Relaxed crystal structures

ZnGeP2 (Pmc21), relaxed in HSE06:
{"group": "Pmc2_1", "cell": {"a": 3.798, "b": 6.703, "c": 6.323}, "sites": [["Zn", "2a", 0, 0.3282, 0], ["Ge", "2b", 0.5, 0.8414, -0.003], ["P", "2a", 0, 0.3332, 0.3768], ["P", "2b", 0.5, 0.8361, 0.367]]}

In3GaP4 (Pm), relaxed in HSE06:
{"group": "Pm", "cell": {"a": 7.084, "b": 4.086, "c": 6.714, "beta": 90.01}, "sites": [["Ga", "1a", 0, 0, 0], ["In", "1b", 0.4999, 0.5, 0.0004], ["In", "1a", 0.3272, 0, 0.5004], ["In", "1b", 0.8379, 0.5, 0.5016], ["P", "1a", -0.0023, 0, 0.3554], ["P", "1b", 0.501, 0.5, 0.3792], ["P", "1a", 0.317, 0, 0.88], ["P", "1b", 0.8475, 0.5, 0.8841]]}

In3AlP4 (Pm), relaxed in HSE06:
{"group": "Pm", "cell": {"a": 7.078, "b": 4.089, "c": 6.708, "beta": 90.05}, "sites": [["Al", "1a", 0, 0, 0], ["In", "1b", 0.5006, 0.5, 0.0009], ["In", "1a", 0.3274, 0, 0.5012], ["In", "1b", 0.8384, 0.5, 0.5028], ["P", "1a", -0.0024, 0, 0.3552], ["P", "1b", 0.5012, 0.5, 0.3801], ["P", "1a", 0.3171, 0, 0.8812], ["P", "1b", 0.8492, 0.5, 0.8858]]}

Ga2AsP (P3m1), relaxed in HSE06:
{"group": "P3m1", "cell": {"a": 3.932, "c": 6.471}, "sites": [["Ga", "1b", "1/3", "2/3", 0], ["P", "1b", "1/3", "2/3", 0.3672], ["Ga", "1c", "2/3", "1/3", 0.4853], ["As", "1c", "2/3", "1/3", 0.8661]]}
